Relaxed structures: Pmc21 ScAlN2(100) [wurtzite (11-20)] on I41/amd YPO4(110)

2 cells of ScAlN2(100) on 2 of YPO4(110), with [010] along [001]; the film is strained by +1.8% and −1.7% in the plane and +0.0% along its normal. The learned potential PET-MAD placed the film on the substrate, for up to three pairs of terminations. DFT then relaxed up to 6 Å on each side of the interface, with the rest of the substrate held and the rest of the film rigid, and the same atoms of each slab alone.

The interface (24 Al, 48 N, 64 O, 16 P, 24 Sc and 16 Y atoms), relaxed in r2SCAN+rVV10:
192
Lattice="3.1755 5.1166 0 -8.2444 5.1166 0 0 0 51.84" pbc="T T F"
O -1.206 1.251 6.527
O -1.315 3.856 6.516
O -3.741 6.368 6.527
O -3.85 8.972 6.516
P -1.267 2.556 7.32
P -3.801 7.673 7.32
Y -5.393 5.115 7.524
Y 0.317 5.115 7.524
O -2.545 2.28 8.211
O 0.002 2.838 8.222
O -5.079 7.397 8.211
O -2.533 7.955 8.222
O -3.781 4.772 9.039
O 1.929 4.772 9.039
O -7.004 5.463 9.034
O -1.294 5.463 9.034
P -0.001 0.001 9.88
Y -4.122 2.558 9.85
Y 1.588 2.558 9.85
P -2.536 5.117 9.88
O -0.208 1.264 10.728
O -2.325 3.852 10.725
O -2.742 6.381 10.728
O -4.86 8.969 10.725
O -5.175 3.855 11.446
O 0.535 3.855 11.446
O -5.603 6.378 11.446
O 0.107 6.378 11.446
Y -1.267 2.558 12.302
P -5.389 5.117 12.302
P 0.321 5.117 12.302
Y -3.802 7.675 12.302
O -6.617 4.753 13.153
O -0.907 4.753 13.153
O -4.162 5.481 13.153
O 1.548 5.481 13.153
O 0.36 2.194 13.877
O -2.895 2.922 13.877
O -2.174 7.311 13.877
O -5.429 8.039 13.877
Y 0 0 14.728
P -4.122 2.558 14.728
P 1.588 2.558 14.728
Y -2.534 5.117 14.728
O -4.341 3.82 15.579
O 1.369 3.82 15.579
O -6.438 6.413 15.579
O -0.728 6.413 15.579
O -1.049 1.297 16.303
O -1.486 3.82 16.303
O -3.583 6.413 16.303
O -4.02 8.936 16.303
P -1.267 2.558 17.154
Y -5.389 5.117 17.154
Y 0.321 5.117 17.154
P -3.802 7.675 17.154
O -2.495 2.194 18.005
O -0.04 2.922 18.005
O -5.029 7.311 18.005
O -2.574 8.039 18.005
O -3.762 4.753 18.729
O 1.948 4.753 18.729
O -7.017 5.481 18.729
O -1.307 5.481 18.729
P 0 0 19.58
Y -4.122 2.558 19.58
Y 1.588 2.558 19.58
P -2.534 5.117 19.58
O -0.224 1.26 20.439
O -2.751 6.403 20.393
O -4.852 8.971 20.418
O -2.32 3.856 20.461
O -5.133 3.909 21.088
O -5.52 6.467 21.059
O 0.529 3.746 21.322
O 0.027 6.28 21.299
P -5.33 5.2 21.903
Y -3.749 7.748 21.939
Y -1.327 2.461 22.075
P 0.331 5.026 22.195
O -6.589 4.908 22.711
O -4.092 5.562 22.738
O 1.581 5.459 22.959
O -0.859 4.565 23.109
O -2.036 7.001 23.267
O -2.882 2.836 23.852
O -4.569 8.152 24.017
P -1.169 7.719 24.281
O -6.896 7.245 24.402
O -4.846 4.012 24.576
Y -2.778 5.098 24.573
Y -6.906 4.965 24.962
P -5.625 7.727 25.051
O -1.37 6.861 25.577
O -4.963 6.485 25.795
O -5.701 8.998 25.957
N -2.997 4.071 26.817
N -6.015 3.914 27.016
Al -4.499 2.869 27.091
N -7.383 6.339 27.09
N 1.103 6.328 27.123
Al -1.66 2.924 27.332
Al 2.558 5.272 27.292
Al -5.681 5.668 27.364
Sc -2.917 5.222 28.619
Sc -3.891 8.28 28.642
Sc 1.098 2.58 28.651
N -0.743 3.693 28.748
Sc 0.153 5.658 28.72
N -1.607 6.926 28.693
N 2.455 4.234 28.845
N -4.767 6.311 28.812
N -3.189 4.052 30.322
N -2.042 1.314 30.38
Al -1.55 3.11 30.408
N -6.15 3.874 30.353
Al 2.681 5.325 30.4
Al -5.655 5.683 30.408
N -7.33 6.572 30.367
Al -1.422 7.916 30.367
Sc 1.148 2.644 32.029
N -0.723 3.746 32.029
N 2.491 4.341 32.029
Sc -2.974 5.202 32.029
Sc 0.196 5.709 32.03
N -4.846 6.304 32.029
N -1.631 6.899 32.029
Sc -3.926 8.267 32.03
N -2.021 1.321 33.689
Al -1.531 3.125 33.69
N -6.143 3.879 33.689
N -3.193 4.016 33.69
Al 2.697 5.342 33.69
Al -5.653 5.683 33.69
N -7.316 6.575 33.69
Al -1.425 7.9 33.69
Sc 1.148 2.644 35.349
N -0.723 3.746 35.35
N 2.491 4.341 35.35
Sc -2.974 5.202 35.349
N -4.846 6.304 35.35
N -1.631 6.899 35.35
Sc 0.196 5.709 35.35
Sc -3.926 8.267 35.35
N -2.021 1.321 37.01
Al -1.531 3.125 37.01
N -6.143 3.879 37.01
N -3.193 4.016 37.01
Al 2.697 5.342 37.011
Al -5.653 5.683 37.01
N -7.316 6.575 37.01
Al -1.425 7.9 37.011
Sc 1.148 2.644 38.669
N -0.723 3.746 38.67
N 2.491 4.341 38.67
Sc -2.974 5.202 38.669
Sc 0.196 5.709 38.671
N -4.846 6.304 38.67
N -1.631 6.899 38.67
Sc -3.926 8.267 38.671
N -2.021 1.321 40.33
Al -1.531 3.125 40.33
N -6.143 3.879 40.33
N -3.193 4.016 40.33
Al 2.697 5.342 40.331
Al -5.653 5.683 40.33
N -7.316 6.575 40.33
Al -1.425 7.9 40.331
Sc 1.159 2.64 41.988
N -0.716 3.744 41.965
N 2.506 4.336 41.964
Sc -2.963 5.199 41.988
Sc 0.205 5.704 41.992
N -4.838 6.302 41.965
N -1.616 6.894 41.964
Sc -3.917 8.262 41.992
N -2.011 1.304 43.692
Al -1.488 3.132 43.651
N -6.133 3.863 43.692
N -3.182 4.021 43.691
Al 2.712 5.299 43.652
Al -5.61 5.691 43.651
N -7.304 6.579 43.691
Al -1.41 7.857 43.652
N -0.606 3.805 45.193
N 2.503 4.211 45.194
N -4.728 6.363 45.193
N -1.619 6.769 45.194
Sc 1.192 2.663 45.325
Sc -2.931 5.221 45.325
Sc 0.203 5.666 45.326
Sc -3.92 8.225 45.326

The strained slab of Pmc21 ScAlN2(100) [wurtzite (11-20)] alone (24 Al, 48 N and 24 Sc atoms), relaxed in r2SCAN+rVV10:
96
Lattice="3.1755 5.1166 0 -8.2444 5.1166 0 0 0 32" pbc="T T F"
N -2.007 1.252 6.865
N -6.129 3.81 6.865
N -3.134 4.035 6.865
N -7.257 6.594 6.865
Al -0.44 0.438 7.149
Al -4.562 2.996 7.149
Al -1.71 2.992 7.149
Al -5.832 5.551 7.149
Sc 1.169 2.673 8.476
Sc -2.954 5.231 8.476
Sc 0.177 5.675 8.476
Sc -3.945 8.233 8.476
N -0.716 3.722 8.56
N 2.522 4.34 8.56
N -4.838 6.28 8.56
N -1.6 6.899 8.56
N -2.041 1.31 10.17
Al -1.548 3.117 10.209
N -6.163 3.868 10.17
N -3.202 4.039 10.17
Al 2.694 5.354 10.209
Al -5.67 5.676 10.209
N -7.324 6.597 10.17
Al -1.428 7.912 10.209
Sc 1.144 2.645 11.838
N -0.727 3.746 11.839
N 2.488 4.342 11.839
Sc -2.978 5.203 11.838
Sc 0.192 5.71 11.84
N -4.849 6.305 11.839
N -1.635 6.9 11.839
Sc -3.93 8.268 11.84
N -2.025 1.321 13.499
Al -1.534 3.126 13.499
N -6.147 3.88 13.499
N -3.197 4.017 13.499
Al 2.693 5.343 13.5
Al -5.656 5.684 13.499
N -7.319 6.575 13.499
Al -1.429 7.901 13.5
Sc 1.144 2.645 15.159
N -0.727 3.746 15.159
N 2.488 4.342 15.159
Sc -2.978 5.203 15.159
Sc 0.192 5.71 15.16
N -4.849 6.305 15.159
N -1.635 6.9 15.159
Sc -3.93 8.268 15.16
N -2.025 1.321 16.819
Al -1.534 3.126 16.82
N -6.147 3.88 16.819
N -3.197 4.017 16.82
Al 2.693 5.343 16.82
Al -5.656 5.684 16.82
N -7.319 6.575 16.82
Al -1.429 7.901 16.82
Sc 1.144 2.645 18.479
N -0.727 3.746 18.48
N 2.488 4.342 18.48
Sc -2.978 5.203 18.479
Sc 0.192 5.71 18.48
N -4.849 6.305 18.48
N -1.635 6.9 18.48
Sc -3.93 8.268 18.48
N -2.025 1.321 20.14
Al -1.534 3.126 20.14
N -6.147 3.88 20.14
N -3.197 4.017 20.14
Al 2.693 5.343 20.141
Al -5.656 5.684 20.14
N -7.319 6.575 20.14
Al -1.429 7.901 20.141
Sc 1.156 2.641 21.798
N -0.72 3.745 21.774
N 2.502 4.337 21.774
Sc -2.966 5.199 21.798
Sc 0.201 5.704 21.801
N -4.842 6.303 21.774
N -1.62 6.895 21.774
Sc -3.921 8.263 21.801
N -2.014 1.305 23.502
Al -1.492 3.133 23.461
N -6.137 3.863 23.502
N -3.185 4.022 23.5
Al 2.708 5.3 23.461
Al -5.614 5.691 23.461
N -7.307 6.58 23.5
Al -1.414 7.858 23.461
N -0.609 3.806 25.003
N 2.499 4.211 25.004
N -4.731 6.364 25.003
N -1.623 6.77 25.004
Sc 1.188 2.663 25.134
Sc -2.934 5.222 25.134
Sc 0.199 5.667 25.136
Sc -3.923 8.225 25.136

The interface (24 Al, 48 N, 64 O, 16 P, 24 Sc and 16 Y atoms), relaxed in r2SCAN+rVV10:
192
Lattice="3.1755 5.1166 0 -8.2444 5.1166 0 0 0 51.84" pbc="T T F"
O -1.206 1.251 6.521
O -1.315 3.856 6.51
O -3.741 6.368 6.521
O -3.85 8.972 6.51
P -1.267 2.556 7.314
P -3.801 7.673 7.314
Y -5.393 5.115 7.517
Y 0.317 5.115 7.517
O -2.545 2.28 8.204
O 0.002 2.838 8.216
O -5.079 7.397 8.204
O -2.533 7.955 8.216
O -3.781 4.772 9.033
O 1.929 4.772 9.033
O -7.004 5.463 9.027
O -1.294 5.463 9.027
Y -4.122 2.558 9.844
Y 1.588 2.558 9.844
P -0.001 0.001 9.873
P -2.536 5.117 9.873
O -0.208 1.264 10.722
O -2.325 3.852 10.718
O -2.742 6.381 10.722
O -4.86 8.969 10.718
O -5.175 3.855 11.44
O 0.535 3.855 11.44
O -5.603 6.378 11.439
O 0.107 6.378 11.439
Y -1.267 2.558 12.296
P -5.389 5.117 12.296
P 0.321 5.117 12.296
Y -3.802 7.675 12.296
O -6.617 4.753 13.147
O -0.907 4.753 13.147
O -4.162 5.481 13.147
O 1.548 5.481 13.147
O 0.36 2.194 13.871
O -2.895 2.922 13.871
O -2.174 7.311 13.871
O -5.429 8.039 13.871
Y 0 0 14.722
P -4.122 2.558 14.722
P 1.588 2.558 14.722
Y -2.534 5.117 14.722
O -4.341 3.82 15.573
O 1.369 3.82 15.573
O -6.438 6.413 15.573
O -0.728 6.413 15.573
O -1.049 1.297 16.296
O -1.486 3.82 16.296
O -3.583 6.413 16.296
O -4.02 8.936 16.296
P -1.267 2.558 17.147
Y -5.389 5.117 17.147
Y 0.321 5.117 17.147
P -3.802 7.675 17.147
O -2.495 2.194 17.998
O -0.04 2.922 17.998
O -5.029 7.311 17.998
O -2.574 8.039 17.998
O -3.762 4.753 18.722
O 1.948 4.753 18.722
O -7.017 5.481 18.722
O -1.307 5.481 18.722
P 0 0 19.573
Y -4.122 2.558 19.573
Y 1.588 2.558 19.573
P -2.534 5.117 19.573
O -0.213 1.274 20.39
O -2.323 3.841 20.393
O -2.755 6.373 20.453
O -4.847 8.978 20.451
O 0.535 3.847 21.07
O 0.132 6.375 21.065
O -5.145 3.861 21.313
O -5.63 6.381 21.316
Y -1.27 2.542 21.899
P 0.342 5.112 21.919
Y -3.824 7.71 22.107
P -5.39 5.12 22.189
O -0.928 4.786 22.716
O 1.558 5.444 22.774
O -4.142 5.553 23.027
O -6.595 4.693 23.062
O 0.282 1.998 23.341
O -2.805 3.087 23.441
O -5.562 7.984 23.836
O -2.051 7.377 23.859
P 1.241 2.568 24.372
Y -2.265 5.186 24.409
P -3.818 2.558 24.468
Y 2.825 4.996 24.72
O 0.729 3.905 24.91
O -0.142 6.352 25.034
O -3.877 3.751 25.449
O -7.004 6.55 25.432
Sc -0.069 5.03 26.906
N -5.551 9 26.851
N -2.077 6.054 26.963
Sc -3.896 7.618 27.027
Sc -3.513 4.611 27.309
Sc 1.288 2.172 27.38
N -0.549 3.204 27.502
N -4.95 6.038 27.69
Al 2.521 4.696 28.61
N 0.928 5.733 28.564
N -3.395 3.203 28.743
Al -1.624 7.08 28.719
N -3.062 8.315 28.698
Al -1.677 2.407 28.753
N -7.535 5.906 28.829
Al -5.91 5.019 28.957
Sc -0.039 4.85 30.239
N -6.038 8.642 30.22
N -1.889 6.03 30.306
Sc -4.205 7.4 30.254
Sc 0.827 1.867 30.514
N -1.022 2.93 30.507
Sc -3.213 4.323 30.458
N -5.072 5.466 30.576
Al -1.88 2.191 32.035
N -3.543 3.082 32.035
Al 2.347 4.408 32.036
Al -6.002 4.749 32.035
N 0.805 5.503 32.035
N -7.665 5.64 32.035
Al -1.775 6.966 32.036
N -3.317 8.061 32.035
Sc 0.799 1.71 33.695
N -1.073 2.811 33.696
Sc -3.324 4.268 33.695
Sc -0.153 4.775 33.696
N -5.195 5.37 33.696
N -1.98 5.965 33.696
Sc -4.275 7.333 33.696
N -6.102 8.523 33.696
Al -1.88 2.191 35.356
N -3.543 3.082 35.356
Al 2.347 4.408 35.356
Al -6.002 4.749 35.356
N 0.805 5.503 35.355
N -7.665 5.64 35.356
Al -1.775 6.966 35.356
N -3.317 8.061 35.355
Sc 0.799 1.71 37.015
N -1.073 2.811 37.016
Sc -3.324 4.268 37.015
Sc -0.153 4.775 37.017
N -5.195 5.37 37.016
N -1.98 5.965 37.016
Sc -4.275 7.333 37.017
N -6.102 8.523 37.016
Al -1.88 2.191 38.676
N -3.543 3.082 38.676
Al 2.347 4.408 38.677
Al -6.002 4.749 38.676
N 0.805 5.503 38.676
N -7.665 5.64 38.676
Al -1.775 6.966 38.677
N -3.317 8.061 38.676
Sc 0.799 1.71 40.336
N -1.073 2.811 40.336
Sc -3.324 4.268 40.336
Sc -0.153 4.775 40.337
N -5.195 5.37 40.336
N -1.98 5.965 40.336
Sc -4.275 7.333 40.337
N -6.102 8.523 40.336
Al -1.888 2.182 41.961
N -3.545 3.098 42.013
Al 2.351 4.414 41.961
Al -6.01 4.74 41.961
N 0.796 5.491 42.012
N -7.667 5.656 42.013
Al -1.771 6.972 41.961
N -3.326 8.049 42.012
N -1.061 2.791 43.614
N -5.183 5.349 43.614
N -1.946 5.962 43.615
N -6.069 8.52 43.615
Sc 0.819 1.737 43.697
Sc -3.303 4.295 43.697
Sc -0.168 4.745 43.699
Sc -4.29 7.304 43.699
Al -2.062 2.054 45.004
Al -6.184 4.612 45.004
Al 2.392 4.629 45.005
Al -1.731 7.187 45.005
N -3.479 3.099 45.311
N 0.826 5.434 45.311
N -7.601 5.658 45.311
N -3.296 7.992 45.311

The strained slab of Pmc21 ScAlN2(100) [wurtzite (11-20)] alone (24 Al, 48 N and 24 Sc atoms), relaxed in r2SCAN+rVV10:
96
Lattice="3.1755 5.1166 0 -8.2444 5.1166 0 0 0 32" pbc="T T F"
Sc 0.822 1.74 6.888
Sc -3.299 4.298 6.888
Sc -0.166 4.747 6.888
Sc -4.289 7.306 6.888
N -0.948 2.879 7.019
N -5.071 5.438 7.019
N -1.972 5.828 7.019
N -6.095 8.387 7.019
N -3.537 3.088 8.506
N 0.813 5.497 8.506
N -7.659 5.646 8.506
N -3.31 8.055 8.506
Al -1.854 2.202 8.551
Al 2.353 4.382 8.552
Al -5.976 4.76 8.551
Al -1.769 6.94 8.551
Sc 0.806 1.712 10.194
N -1.067 2.812 10.224
Sc -3.316 4.27 10.194
Sc -0.15 4.774 10.193
N -5.189 5.37 10.224
N -1.968 5.965 10.224
Sc -4.272 7.332 10.193
N -6.09 8.523 10.224
Al -1.887 2.198 11.86
N -3.55 3.089 11.86
Al 2.34 4.415 11.861
Al -6.009 4.756 11.86
N 0.798 5.51 11.86
N -7.672 5.647 11.86
Al -1.782 6.973 11.861
N -3.324 8.068 11.86
Sc 0.791 1.717 13.52
N -1.08 2.818 13.52
Sc -3.331 4.275 13.52
Sc -0.16 4.782 13.521
N -5.202 5.377 13.52
N -1.987 5.972 13.52
Sc -4.282 7.34 13.521
N -6.109 8.53 13.52
Al -1.887 2.198 15.18
N -3.55 3.089 15.18
Al 2.34 4.415 15.181
Al -6.009 4.756 15.18
N 0.798 5.51 15.18
N -7.672 5.647 15.18
Al -1.782 6.973 15.181
N -3.324 8.068 15.18
Sc 0.791 1.717 16.84
N -1.08 2.818 16.84
Sc -3.331 4.275 16.84
Sc -0.16 4.782 16.841
N -5.202 5.377 16.84
N -1.987 5.972 16.84
Sc -4.282 7.34 16.841
N -6.109 8.53 16.84
Al -1.887 2.198 18.501
N -3.55 3.089 18.501
Al 2.34 4.415 18.501
Al -6.009 4.756 18.501
N 0.798 5.51 18.5
N -7.672 5.647 18.501
Al -1.782 6.973 18.501
N -3.324 8.068 18.5
Sc 0.791 1.717 20.16
N -1.08 2.818 20.161
Sc -3.331 4.275 20.16
Sc -0.16 4.782 20.162
N -5.202 5.377 20.161
N -1.987 5.972 20.161
Sc -4.282 7.34 20.162
N -6.109 8.53 20.161
Al -1.895 2.189 21.786
N -3.552 3.105 21.837
Al 2.344 4.421 21.786
Al -6.017 4.748 21.786
N 0.789 5.498 21.837
N -7.674 5.663 21.837
Al -1.778 6.979 21.786
N -3.333 8.056 21.837
N -1.068 2.798 23.439
N -5.191 5.356 23.439
N -1.953 5.969 23.44
N -6.076 8.527 23.44
Sc 0.812 1.744 23.521
Sc -3.311 4.302 23.521
Sc -0.175 4.753 23.524
Sc -4.297 7.311 23.524
Al -2.069 2.061 24.828
Al -6.191 4.619 24.828
Al 2.385 4.636 24.829
Al -1.738 7.194 24.829
N -3.486 3.107 25.136
N 0.819 5.441 25.135
N -7.608 5.665 25.136
N -3.303 7.999 25.135
